Relaxed structures from a DFT study of the etch step (*Ge)2(*SiH)Ge(OH) + H2O(g) + H2O(g) → (*Ge)2Ge(OH)2 + *SiH2 + H2O(g) (H2O breaking the Ge-Si dimer bond, with a second H2O as the proton's relay) on Si0.5Ge0.5(100)-(2×1), with one H on each dimer atom

They can include metastable forms and reference structures, such as a clean host or a free molecule. Learned potentials proposed many of the starting structures, and made any amorphous part.

A slab (Ge28H28O3Si28), relaxed in r2SCAN+rVV10 with the first 32 atoms held:
87
Lattice="11.0667 0 0 0 11.0667 0 0 0 27.5" pbc="T T F"
H 3.598 0.842 6.015
H 9.121 0.841 6.005
H 4.704 1.916 6.021
H 10.257 1.954 6.036
H 0.807 3.582 6.037
H 6.372 3.599 6.017
H 1.93 4.685 6.029
H 7.483 4.721 6.046
H 9.133 6.326 6.044
H 3.584 6.371 6
H 4.724 7.489 6.036
H 10.237 7.505 6.044
H 0.831 9.102 6.049
H 6.342 9.119 6.042
H 1.928 10.234 6.017
H 7.467 10.225 6.018
Ge 2.767 0 6.959
Ge 8.3 0 6.959
Si 0 2.767 6.959
Ge 5.533 2.767 6.959
Ge 2.767 5.533 6.959
Si 8.3 5.533 6.959
Si 0 8.3 6.959
Si 5.533 8.3 6.959
Si 1.383 1.383 8.343
Ge 6.917 1.383 8.343
Si 4.15 4.15 8.343
Ge 9.683 4.15 8.343
Si 1.383 6.917 8.343
Si 6.917 6.917 8.343
Ge 4.15 9.683 8.343
Ge 9.683 9.683 8.343
Si 2.727 2.806 9.673
Si 0.051 5.512 9.702
Ge 5.533 5.534 9.723
Ge 2.753 8.278 9.742
Si 8.258 8.302 9.686
Si 5.55 11.048 9.714
Ge 11.064 0.046 9.761
Ge 8.332 2.74 9.788
Ge 4.119 1.385 10.987
Ge 9.666 6.899 10.984
Si 1.371 4.127 11.131
Si 6.933 4.162 11.062
Si 1.396 9.703 11.057
Si 9.714 1.398 11.231
Ge 4.161 6.92 11.224
Ge 6.906 9.665 11.163
Ge 5.533 2.778 12.371
Si 8.28 5.545 12.356
Ge 11.05 8.325 12.363
Si 2.768 11.059 12.358
Si 0.045 2.762 12.575
Ge 2.726 5.491 12.616
Si 5.536 8.313 12.638
Ge 8.338 11.053 12.632
Si 1.462 1.289 13.826
Ge 9.655 4.245 13.841
Si 6.983 6.843 13.836
Si 4.081 9.781 13.839
Ge 6.822 1.421 13.933
Ge 1.286 6.989 13.926
Si 9.781 9.61 13.914
Ge 4.218 4.076 13.955
Si 4.987 0.458 15.123
Ge 7.787 3.331 15.113
Si 6.051 5.094 15.106
Si 10.526 6.055 15.137
Ge 8.794 7.78 15.115
Ge 2.263 8.88 15.121
Si 0.507 10.595 15.074
Ge 3.256 2.18 15.161
H 5.342 0.025 16.506
H 5.72 5.522 16.496
H 10.86 5.657 16.536
H 8.366 8.143 16.549
H 0.164 11.004 16.468
H 2.812 2.519 16.591
H 2.662 8.537 16.566
O 8.364 2.93 16.781
H 7.614 2.496 17.229
O 5.793 2.789 17.808
H 8.073 4.333 18.019
H 6.14 3.585 18.259
H 7.458 5.695 18.397
H 5.268 2.32 18.461
O 7.506 4.778 18.678

A slab (Ge28H28O3Si28), relaxed in r2SCAN+rVV10 with the first 32 atoms held:
87
Lattice="11.0667 0 0 0 11.0667 0 0 0 27.5" pbc="T T F"
H 3.598 0.842 6.015
H 9.121 0.841 6.005
H 4.704 1.916 6.021
H 10.257 1.954 6.036
H 0.807 3.582 6.037
H 6.372 3.599 6.017
H 1.93 4.685 6.029
H 7.483 4.721 6.046
H 9.133 6.326 6.044
H 3.584 6.371 6
H 4.724 7.489 6.036
H 10.237 7.505 6.044
H 0.831 9.102 6.049
H 6.342 9.119 6.042
H 1.928 10.234 6.017
H 7.467 10.225 6.018
Ge 2.767 0 6.959
Ge 8.3 0 6.959
Si 0 2.767 6.959
Ge 5.533 2.767 6.959
Ge 2.767 5.533 6.959
Si 8.3 5.533 6.959
Si 0 8.3 6.959
Si 5.533 8.3 6.959
Si 1.383 1.383 8.343
Ge 6.917 1.383 8.343
Si 4.15 4.15 8.343
Ge 9.683 4.15 8.343
Si 1.383 6.917 8.343
Si 6.917 6.917 8.343
Ge 4.15 9.683 8.343
Ge 9.683 9.683 8.343
Si 2.726 2.807 9.675
Si 0.053 5.511 9.7
Ge 5.534 5.533 9.724
Ge 2.754 8.275 9.74
Si 8.26 8.301 9.687
Si 5.549 11.052 9.712
Ge 11.064 0.046 9.761
Ge 8.329 2.742 9.787
Ge 4.122 1.389 10.989
Ge 9.67 6.897 10.984
Si 1.37 4.129 11.134
Si 6.931 4.161 11.067
Si 1.395 9.698 11.052
Si 9.712 1.401 11.229
Ge 4.158 6.916 11.225
Ge 6.905 9.671 11.159
Si 2.77 11.052 12.348
Ge 5.517 2.796 12.385
Si 8.289 5.539 12.357
Ge 11.055 8.322 12.364
Si 0.04 2.763 12.574
Ge 2.722 5.49 12.625
Si 5.536 8.316 12.627
Ge 8.337 11.058 12.632
Si 1.462 1.284 13.806
Si 6.994 6.856 13.814
Si 4.081 9.775 13.835
Ge 6.817 1.426 13.933
Ge 9.659 4.244 13.865
Ge 1.282 6.983 13.934
Si 9.778 9.607 13.907
Ge 4.198 4.088 13.986
Si 4.975 0.461 15.111
Ge 7.73 3.37 15.109
Si 6.039 5.135 15.092
Ge 8.793 7.783 15.116
Ge 2.264 8.875 15.118
Si 0.51 10.594 15.058
Ge 3.237 2.174 15.157
Si 10.527 6.061 15.156
H 5.33 0.04 16.502
H 5.821 5.572 16.498
H 8.35 8.159 16.539
H 0.166 11.013 16.452
H 2.753 2.446 16.584
H 10.864 5.671 16.553
H 2.662 8.546 16.569
O 7.986 3.105 16.9
O 3.081 5.097 17.036
H 8.66 2.444 17.085
H 3.829 4.548 17.32
H 3.255 5.96 17.422
H 6.253 3.141 17.592
O 5.283 3.196 17.681
H 5.009 2.337 18.012

A slab (Ge28H28O3Si28), relaxed in r2SCAN+rVV10 with the first 32 atoms held:
87
Lattice="11.0667 0 0 0 11.0667 0 0 0 27.5" pbc="T T F"
H 3.598 0.842 6.015
H 9.121 0.841 6.005
H 4.704 1.916 6.021
H 10.257 1.954 6.036
H 0.807 3.582 6.037
H 6.372 3.599 6.017
H 1.93 4.685 6.029
H 7.483 4.721 6.046
H 9.133 6.326 6.044
H 3.584 6.371 6
H 4.724 7.489 6.036
H 10.237 7.505 6.044
H 0.831 9.102 6.049
H 6.342 9.119 6.042
H 1.928 10.234 6.017
H 7.467 10.225 6.018
Ge 2.767 0 6.959
Ge 8.3 0 6.959
Si 0 2.767 6.959
Ge 5.533 2.767 6.959
Ge 2.767 5.533 6.959
Si 8.3 5.533 6.959
Si 0 8.3 6.959
Si 5.533 8.3 6.959
Si 1.383 1.383 8.343
Ge 6.917 1.383 8.343
Si 4.15 4.15 8.343
Ge 9.683 4.15 8.343
Si 1.383 6.917 8.343
Si 6.917 6.917 8.343
Ge 4.15 9.683 8.343
Ge 9.683 9.683 8.343
Si 2.722 2.808 9.672
Si 0.046 5.512 9.705
Ge 5.535 5.536 9.723
Ge 2.758 8.278 9.74
Si 8.259 8.296 9.689
Si 5.55 11.043 9.713
Ge 11.065 0.049 9.76
Ge 8.332 2.746 9.786
Ge 4.115 1.381 10.976
Ge 9.658 6.891 10.998
Si 1.398 9.702 11.048
Si 1.367 4.13 11.134
Si 6.939 4.17 11.066
Si 9.717 1.408 11.227
Ge 4.164 6.92 11.225
Ge 6.904 9.655 11.166
Ge 5.528 2.78 12.347
Ge 11.059 8.323 12.349
Si 8.274 5.541 12.393
Si 2.768 11.057 12.352
Si 0.036 2.773 12.587
Ge 2.725 5.495 12.613
Ge 8.343 11.054 12.61
Si 5.539 8.3 12.654
Si 1.462 1.292 13.818
Si 4.076 9.774 13.837
Ge 6.817 1.416 13.894
Ge 4.231 4.083 13.935
Ge 9.651 4.248 13.893
Si 6.986 6.842 13.89
Ge 1.275 6.984 13.923
Si 9.785 9.612 13.884
Si 4.992 0.458 15.1
Ge 3.264 2.186 15.134
Ge 7.745 3.308 15.129
Ge 8.813 7.811 15.126
Ge 2.258 8.874 15.116
Si 0.506 10.594 15.054
Si 6.036 5.083 15.156
Si 10.531 6.073 15.176
H 0.146 11.005 16.446
H 5.359 0.052 16.489
H 5.603 5.439 16.534
H 8.408 8.301 16.524
H 2.842 2.527 16.574
H 10.931 5.694 16.557
H 2.65 8.542 16.565
H 8.706 1.997 16.822
O 8.128 2.766 16.827
O 8.192 5.761 17.482
H 8.155 6.628 17.894
H 7.735 5.164 18.109
H 7.292 3.249 18.298
H 5.989 3.749 18.955
O 6.945 3.821 19.011

A slab (Ge28H28O3Si28), relaxed in r2SCAN+rVV10 with the first 32 atoms held:
87
Lattice="11.0667 0 0 0 11.0667 0 0 0 27.5" pbc="T T F"
H 3.598 0.842 6.015
H 9.121 0.841 6.005
H 4.704 1.916 6.021
H 10.257 1.954 6.036
H 0.807 3.582 6.037
H 6.372 3.599 6.017
H 1.93 4.685 6.029
H 7.483 4.721 6.046
H 9.133 6.326 6.044
H 3.584 6.371 6
H 4.724 7.489 6.036
H 10.237 7.505 6.044
H 0.831 9.102 6.049
H 6.342 9.119 6.042
H 1.928 10.234 6.017
H 7.467 10.225 6.018
Ge 2.767 0 6.959
Ge 8.3 0 6.959
Si 0 2.767 6.959
Ge 5.533 2.767 6.959
Ge 2.767 5.533 6.959
Si 8.3 5.533 6.959
Si 0 8.3 6.959
Si 5.533 8.3 6.959
Si 1.383 1.383 8.343
Ge 6.917 1.383 8.343
Si 4.15 4.15 8.343
Ge 9.683 4.15 8.343
Si 1.383 6.917 8.343
Si 6.917 6.917 8.343
Ge 4.15 9.683 8.343
Ge 9.683 9.683 8.343
Si 2.732 2.805 9.676
Si 0.052 5.512 9.702
Ge 5.532 5.533 9.722
Ge 2.754 8.276 9.741
Si 8.257 8.305 9.686
Si 5.55 11.05 9.716
Ge 11.062 0.045 9.759
Ge 8.329 2.741 9.787
Ge 4.128 1.389 10.997
Ge 9.665 6.902 10.98
Si 1.376 4.128 11.13
Si 6.929 4.161 11.064
Si 1.396 9.701 11.05
Si 9.708 1.397 11.227
Ge 4.162 6.918 11.224
Ge 6.904 9.667 11.168
Si 8.274 5.551 12.348
Si 2.767 11.055 12.349
Ge 5.541 2.781 12.395
Ge 11.052 8.325 12.358
Si 0.043 2.76 12.559
Ge 2.736 5.486 12.623
Si 5.535 8.31 12.639
Ge 8.334 11.058 12.64
Si 1.458 1.289 13.807
Ge 9.646 4.241 13.817
Si 6.981 6.838 13.841
Si 4.075 9.775 13.834
Ge 1.286 6.987 13.922
Si 9.779 9.605 13.908
Ge 6.824 1.419 13.969
Ge 4.218 4.074 13.982
Si 4.963 0.456 15.121
Ge 7.781 3.351 15.136
Si 6.051 5.099 15.138
Si 10.522 6.048 15.119
Ge 8.795 7.778 15.112
Ge 2.259 8.878 15.12
Si 0.507 10.596 15.059
Ge 3.231 2.178 15.167
H 5.308 0.008 16.504
H 5.748 5.551 16.525
H 10.858 5.639 16.515
H 8.376 8.143 16.547
H 0.162 11.015 16.451
H 2.738 2.493 16.58
H 2.656 8.543 16.566
H 9.364 2.874 16.788
O 8.415 3.037 16.824
O 5.43 2.871 17.325
H 5.644 1.995 17.66
H 5.892 3.475 17.941
H 7.808 3.968 18.211
O 7.189 4.31 18.886
H 7.276 5.266 18.863

A slab (Ge28H26O2Si28), relaxed in r2SCAN+rVV10 with the first 32 atoms held:
84
Lattice="11.0667 0 0 0 11.0667 0 0 0 27.5" pbc="T T F"
H 3.598 0.842 6.015
H 9.121 0.841 6.005
H 4.704 1.916 6.021
H 10.257 1.954 6.036
H 0.807 3.582 6.037
H 6.372 3.599 6.017
H 1.93 4.685 6.029
H 7.483 4.721 6.046
H 9.133 6.326 6.044
H 3.584 6.371 6
H 4.724 7.489 6.036
H 10.237 7.505 6.044
H 0.831 9.102 6.049
H 6.342 9.119 6.042
H 1.928 10.234 6.017
H 7.467 10.225 6.018
Ge 2.767 0 6.959
Ge 8.3 0 6.959
Si 0 2.767 6.959
Ge 5.533 2.767 6.959
Ge 2.767 5.533 6.959
Si 8.3 5.533 6.959
Si 0 8.3 6.959
Si 5.533 8.3 6.959
Si 1.383 1.383 8.343
Ge 6.917 1.383 8.343
Si 4.15 4.15 8.343
Ge 9.683 4.15 8.343
Si 1.383 6.917 8.343
Si 6.917 6.917 8.343
Ge 4.15 9.683 8.343
Ge 9.683 9.683 8.343
Si 2.741 2.8 9.67
Si 0.031 5.519 9.705
Ge 5.529 5.539 9.723
Ge 2.753 8.279 9.742
Si 8.266 8.286 9.685
Si 5.544 11.065 9.714
Ge 11.065 0.045 9.761
Ge 8.336 2.737 9.788
Ge 4.139 1.41 11.023
Ge 9.64 6.882 11.029
Si 1.367 4.121 11.088
Si 6.937 4.165 11.055
Si 1.394 9.701 11.058
Ge 6.914 9.668 11.122
Si 9.715 1.395 11.235
Ge 4.159 6.922 11.227
Ge 5.567 2.823 12.419
Si 8.236 5.513 12.418
Ge 11.047 8.324 12.369
Si 2.772 11.062 12.358
Si 0.071 2.766 12.549
Ge 2.698 5.47 12.578
Si 5.56 8.338 12.602
Ge 8.342 11.018 12.611
Si 1.456 1.279 13.827
Ge 9.7 4.242 13.835
Si 4.088 9.768 13.82
Ge 6.813 1.368 13.912
Si 6.957 6.882 13.859
Ge 1.289 6.974 13.91
Si 9.786 9.604 13.929
Ge 4.189 4.106 13.952
Si 4.971 0.446 15.118
Ge 3.249 2.185 15.145
Si 10.533 6.061 15.147
Ge 8.795 7.784 15.135
Ge 2.271 8.866 15.088
Si 0.523 10.578 15.081
Ge 8.395 2.7 15.183
Si 5.402 5.74 15.21
H 4.384 6.762 15.595
O 9.483 1.411 15.83
H 5.335 0.04 16.508
H 5.983 5.197 16.46
H 10.881 5.653 16.538
H 2.678 8.522 16.53
H 0.312 10.886 16.522
H 9.988 1.747 16.579
H 2.826 2.515 16.587
O 7.875 3.588 16.649
H 8.385 8.152 16.568
H 7.29 3.059 17.201

A slab (Ge28H26O2Si28), relaxed in r2SCAN+rVV10 with the first 32 atoms held:
84
Lattice="11.0667 0 0 0 11.0667 0 0 0 27.5" pbc="T T F"
H 3.598 0.842 6.015
H 9.121 0.841 6.005
H 4.704 1.916 6.021
H 10.257 1.954 6.036
H 0.807 3.582 6.037
H 6.372 3.599 6.017
H 1.93 4.685 6.029
H 7.483 4.721 6.046
H 9.133 6.326 6.044
H 3.584 6.371 6
H 4.724 7.489 6.036
H 10.237 7.505 6.044
H 0.831 9.102 6.049
H 6.342 9.119 6.042
H 1.928 10.234 6.017
H 7.467 10.225 6.018
Ge 2.767 0 6.959
Ge 8.3 0 6.959
Si 0 2.767 6.959
Ge 5.533 2.767 6.959
Ge 2.767 5.533 6.959
Si 8.3 5.533 6.959
Si 0 8.3 6.959
Si 5.533 8.3 6.959
Si 1.383 1.383 8.343
Ge 6.917 1.383 8.343
Si 4.15 4.15 8.343
Ge 9.683 4.15 8.343
Si 1.383 6.917 8.343
Si 6.917 6.917 8.343
Ge 4.15 9.683 8.343
Ge 9.683 9.683 8.343
Si 5.541 0.002 9.713
Si 2.743 2.801 9.671
Si 0.028 5.521 9.704
Ge 5.529 5.537 9.727
Ge 2.758 8.274 9.743
Si 8.264 8.285 9.684
Ge -0.001 0.044 9.757
Ge 8.333 2.74 9.789
Ge 4.147 1.42 11.032
Ge 9.63 6.875 11.033
Si 1.374 4.131 11.084
Si 6.935 4.165 11.065
Si 1.398 9.702 11.051
Ge 6.9 9.661 11.114
Si 9.717 1.394 11.225
Ge 4.161 6.918 11.237
Si 2.775 11.063 12.349
Ge 5.579 2.823 12.446
Si 8.231 5.507 12.437
Ge 11.053 8.316 12.355
Si 0.076 2.77 12.53
Ge 2.707 5.461 12.592
Si 5.56 8.336 12.612
Ge 8.333 11.013 12.583
Si 1.468 1.297 13.806
Ge 9.713 4.223 13.832
Si 4.081 9.777 13.824
Ge 6.841 1.348 13.922
Si 6.951 6.878 13.886
Ge 1.283 6.976 13.912
Si 9.772 9.595 13.893
Ge 4.198 4.104 13.99
Si 0.509 10.589 15.028
Si 4.981 0.443 15.122
Si 10.532 6.053 15.143
Ge 8.802 7.783 15.134
Ge 2.26 8.873 15.099
Ge 3.254 2.176 15.159
Ge 8.307 2.795 15.218
Si 5.286 5.856 15.209
H 4.216 6.903 15.165
O 7.297 3.922 16.174
H 9.771 1.289 16.297
H 0.16 11.003 16.426
H 5.335 0.022 16.509
H 10.878 5.653 16.537
O 9.165 1.99 16.563
H 2.81 2.488 16.596
H 5.554 5.65 16.649
H 8.411 8.173 16.567
H 2.636 8.561 16.555
H 7.405 3.745 17.115

A slab (Ge28H26O2Si28), relaxed in r2SCAN+rVV10 with the first 32 atoms held:
84
Lattice="11.0667 0 0 0 11.0667 0 0 0 27.5" pbc="T T F"
H 3.598 0.842 6.015
H 9.121 0.841 6.005
H 4.704 1.916 6.021
H 10.257 1.954 6.036
H 0.807 3.582 6.037
H 6.372 3.599 6.017
H 1.93 4.685 6.029
H 7.483 4.721 6.046
H 9.133 6.326 6.044
H 3.584 6.371 6
H 4.724 7.489 6.036
H 10.237 7.505 6.044
H 0.831 9.102 6.049
H 6.342 9.119 6.042
H 1.928 10.234 6.017
H 7.467 10.225 6.018
Ge 2.767 0 6.959
Ge 8.3 0 6.959
Si 0 2.767 6.959
Ge 5.533 2.767 6.959
Ge 2.767 5.533 6.959
Si 8.3 5.533 6.959
Si 0 8.3 6.959
Si 5.533 8.3 6.959
Si 1.383 1.383 8.343
Ge 6.917 1.383 8.343
Si 4.15 4.15 8.343
Ge 9.683 4.15 8.343
Si 1.383 6.917 8.343
Si 6.917 6.917 8.343
Ge 4.15 9.683 8.343
Ge 9.683 9.683 8.343
Si 2.741 2.8 9.669
Si 0.031 5.519 9.705
Ge 5.529 5.538 9.724
Ge 2.753 8.279 9.742
Si 8.266 8.286 9.684
Si 5.544 11.065 9.714
Ge 11.065 0.045 9.761
Ge 8.336 2.737 9.789
Ge 4.139 1.41 11.023
Ge 9.64 6.882 11.029
Si 1.367 4.121 11.088
Si 6.937 4.166 11.055
Si 1.394 9.701 11.058
Ge 6.913 9.668 11.122
Si 9.716 1.395 11.235
Ge 4.159 6.922 11.227
Ge 5.567 2.823 12.419
Si 8.236 5.513 12.419
Ge 11.046 8.324 12.369
Si 2.773 11.062 12.358
Si 0.072 2.766 12.549
Ge 2.698 5.47 12.578
Si 5.56 8.338 12.602
Ge 8.341 11.017 12.611
Si 1.457 1.279 13.826
Ge 9.701 4.243 13.834
Si 4.087 9.768 13.82
Ge 6.814 1.368 13.911
Si 6.958 6.881 13.86
Ge 1.289 6.975 13.91
Si 9.785 9.604 13.929
Ge 4.189 4.106 13.952
Si 4.971 0.445 15.117
Ge 3.25 2.185 15.145
Si 10.534 6.061 15.147
Ge 8.796 7.784 15.136
Ge 2.27 8.866 15.088
Si 0.522 10.578 15.081
Ge 8.393 2.703 15.181
Si 5.394 5.746 15.209
H 4.372 6.772 15.572
O 9.475 1.416 15.839
H 5.336 0.04 16.507
H 5.959 5.219 16.472
H 10.882 5.652 16.538
H 2.676 8.523 16.53
H 0.31 10.888 16.521
H 9.983 1.753 16.586
H 2.827 2.515 16.587
O 7.866 3.606 16.636
H 8.385 8.152 16.569
H 7.247 3.098 17.171

A slab (Ge28H26O2Si28), relaxed in r2SCAN+rVV10 with the first 32 atoms held:
84
Lattice="11.0667 0 0 0 11.0667 0 0 0 27.5" pbc="T T F"
H 3.598 0.842 6.015
H 9.121 0.841 6.005
H 4.704 1.916 6.021
H 10.257 1.954 6.036
H 0.807 3.582 6.037
H 6.372 3.599 6.017
H 1.93 4.685 6.029
H 7.483 4.721 6.046
H 9.133 6.326 6.044
H 3.584 6.371 6
H 4.724 7.489 6.036
H 10.237 7.505 6.044
H 0.831 9.102 6.049
H 6.342 9.119 6.042
H 1.928 10.234 6.017
H 7.467 10.225 6.018
Ge 2.767 0 6.959
Ge 8.3 0 6.959
Si 0 2.767 6.959
Ge 5.533 2.767 6.959
Ge 2.767 5.533 6.959
Si 8.3 5.533 6.959
Si 0 8.3 6.959
Si 5.533 8.3 6.959
Si 1.383 1.383 8.343
Ge 6.917 1.383 8.343
Si 4.15 4.15 8.343
Ge 9.683 4.15 8.343
Si 1.383 6.917 8.343
Si 6.917 6.917 8.343
Ge 4.15 9.683 8.343
Ge 9.683 9.683 8.343
Si 5.54 0.002 9.714
Si 2.744 2.801 9.67
Si 0.028 5.521 9.704
Ge 5.529 5.537 9.728
Ge 2.758 8.274 9.744
Si 8.263 8.285 9.684
Ge -0.001 0.044 9.757
Ge 8.333 2.74 9.789
Ge 4.147 1.421 11.032
Ge 9.629 6.876 11.033
Si 1.374 4.131 11.083
Si 6.935 4.165 11.065
Si 1.398 9.701 11.05
Ge 6.899 9.661 11.114
Si 9.717 1.394 11.225
Ge 4.161 6.918 11.237
Si 2.775 11.063 12.349
Ge 5.579 2.823 12.447
Si 8.23 5.508 12.437
Ge 11.053 8.316 12.355
Si 0.078 2.769 12.528
Ge 2.707 5.461 12.592
Si 5.56 8.335 12.613
Ge 8.333 11.013 12.584
Si 1.468 1.297 13.805
Ge 9.717 4.224 13.827
Si 4.081 9.777 13.823
Ge 6.841 1.347 13.923
Si 6.95 6.877 13.888
Ge 1.283 6.976 13.912
Si 9.772 9.594 13.893
Ge 4.198 4.105 13.991
Si 0.508 10.59 15.029
Si 4.98 0.442 15.122
Si 10.533 6.052 15.143
H 4.211 6.905 15.146
Ge 8.803 7.782 15.135
Ge 2.259 8.874 15.099
Ge 3.253 2.176 15.158
Ge 8.299 2.811 15.211
Si 5.282 5.859 15.209
O 7.29 3.986 16.113
H 9.693 1.288 16.348
H 0.159 11.003 16.427
H 5.332 0.021 16.509
H 10.879 5.649 16.536
O 9.124 2.028 16.588
H 2.81 2.488 16.596
H 8.413 8.173 16.568
H 2.636 8.561 16.555
H 5.529 5.67 16.655
H 7.269 3.766 17.051

A slab (Ge28H26O2Si28), relaxed in r2SCAN+rVV10 with the first 32 atoms held:
84
Lattice="11.0667 0 0 0 11.0667 0 0 0 27.5" pbc="T T F"
H 3.598 0.842 6.015
H 9.121 0.841 6.006
H 4.704 1.916 6.021
H 10.257 1.954 6.036
H 0.807 3.582 6.037
H 6.372 3.599 6.017
H 1.93 4.685 6.029
H 7.483 4.721 6.046
H 9.133 6.326 6.044
H 3.584 6.371 6
H 4.724 7.488 6.036
H 10.237 7.505 6.044
H 0.831 9.102 6.049
H 6.342 9.119 6.042
H 1.928 10.234 6.017
H 7.467 10.225 6.018
Ge 2.767 0 6.959
Ge 8.3 0 6.959
Si 0 2.767 6.959
Ge 5.533 2.767 6.959
Ge 2.767 5.533 6.959
Si 8.3 5.533 6.959
Si 0 8.3 6.959
Si 5.533 8.3 6.959
Si 1.383 1.383 8.343
Ge 6.917 1.383 8.343
Si 4.15 4.15 8.343
Ge 9.683 4.15 8.343
Si 1.383 6.917 8.343
Si 6.917 6.917 8.343
Ge 4.15 9.683 8.343
Ge 9.683 9.683 8.343
Si 2.74 2.799 9.671
Si 0.033 5.517 9.705
Ge 5.529 5.538 9.722
Ge 2.751 8.281 9.742
Si 8.266 8.287 9.685
Si 5.544 11.064 9.714
Ge 11.064 0.046 9.762
Ge 8.337 2.736 9.789
Ge 4.138 1.408 11.024
Ge 9.643 6.883 11.026
Si 1.364 4.117 11.093
Si 6.936 4.165 11.053
Si 1.395 9.704 11.06
Ge 6.915 9.671 11.122
Si 9.716 1.396 11.238
Ge 4.158 6.922 11.224
Ge 5.573 2.816 12.417
Si 8.239 5.513 12.41
Ge 11.049 8.325 12.368
Si 2.77 11.065 12.362
Si 0.067 2.764 12.56
Ge 2.696 5.473 12.576
Si 5.553 8.344 12.597
Ge 8.341 11.022 12.614
Si 1.456 1.279 13.838
Ge 9.685 4.243 13.842
Si 6.967 6.894 13.839
Si 4.086 9.771 13.822
Ge 6.817 1.372 13.924
Ge 4.18 4.092 13.942
Ge 1.289 6.975 13.91
Si 9.792 9.609 13.927
Si 4.976 0.442 15.123
Si 10.533 6.061 15.144
Ge 8.799 7.789 15.129
Ge 2.273 8.862 15.089
Si 0.525 10.577 15.092
Ge 3.252 2.178 15.156
Ge 8.411 2.679 15.223
Si 5.438 5.707 15.176
H 4.47 6.699 15.73
O 9.63 1.476 15.766
H 6.088 5.107 16.379
H 5.338 0.028 16.51
H 10.874 5.657 16.538
H 2.686 8.509 16.527
H 0.315 10.858 16.537
H 2.833 2.524 16.594
H 8.376 8.152 16.56
H 9.682 1.499 16.729
O 7.933 3.251 16.845
H 7.251 3.932 16.828

A slab (Ge28H26O2Si28), relaxed in r2SCAN+rVV10 with the first 32 atoms held:
84
Lattice="11.0667 0 0 0 11.0667 0 0 0 27.5" pbc="T T F"
H 3.598 0.842 6.015
H 9.121 0.841 6.005
H 4.704 1.916 6.021
H 10.257 1.954 6.036
H 0.807 3.582 6.037
H 6.372 3.599 6.017
H 1.93 4.685 6.029
H 7.483 4.721 6.046
H 9.133 6.326 6.044
H 3.584 6.371 6
H 4.724 7.489 6.036
H 10.237 7.505 6.044
H 0.831 9.102 6.049
H 6.342 9.119 6.042
H 1.928 10.234 6.017
H 7.467 10.225 6.018
Ge 2.767 0 6.959
Ge 8.3 0 6.959
Si 0 2.767 6.959
Ge 5.533 2.767 6.959
Ge 2.767 5.533 6.959
Si 8.3 5.533 6.959
Si 0 8.3 6.959
Si 5.533 8.3 6.959
Si 1.383 1.383 8.343
Ge 6.917 1.383 8.343
Si 4.15 4.15 8.343
Ge 9.683 4.15 8.343
Si 1.383 6.917 8.343
Si 6.917 6.917 8.343
Ge 4.15 9.683 8.343
Ge 9.683 9.683 8.343
Si 5.543 0 9.714
Si 2.741 2.8 9.671
Si 0.033 5.517 9.705
Ge 5.528 5.538 9.724
Ge 2.753 8.279 9.742
Si 8.265 8.287 9.683
Ge 11.065 0.045 9.761
Ge 8.336 2.737 9.789
Ge 4.139 1.411 11.027
Ge 9.64 6.882 11.026
Si 1.367 4.12 11.093
Si 6.934 4.164 11.055
Si 1.398 9.705 11.058
Ge 6.911 9.668 11.118
Si 9.717 1.396 11.235
Ge 4.158 6.921 11.228
Si 2.77 0 12.363
Ge 5.57 2.821 12.426
Si 8.232 5.517 12.412
Ge 11.052 8.32 12.363
Si 0.071 2.763 12.556
Ge 2.705 5.463 12.582
Si 5.555 8.343 12.6
Ge 8.339 11.018 12.603
Si 1.461 1.286 13.838
Ge 9.69 4.245 13.829
Si 4.086 9.772 13.823
Ge 6.817 1.359 13.916
Si 6.953 6.885 13.851
Ge 1.294 6.973 13.907
Si 9.791 9.608 13.913
Ge 4.196 4.103 13.965
Si 4.973 0.444 15.126
Si 10.531 6.065 15.135
Ge 8.795 7.791 15.119
Ge 2.269 8.864 15.089
Si 0.525 10.58 15.078
Ge 3.254 2.185 15.161
Ge 8.386 2.703 15.183
Si 5.395 5.757 15.211
H 4.374 6.792 15.553
O 9.704 1.657 15.84
H 5.34 0.025 16.51
H 5.96 5.249 16.482
H 10.862 5.656 16.532
H 2.671 8.519 16.532
H 0.28 10.867 16.518
H 9.38 1.113 16.567
H 2.832 2.516 16.6
O 7.573 3.348 16.642
H 8.389 8.159 16.556
H 8.182 3.862 17.183
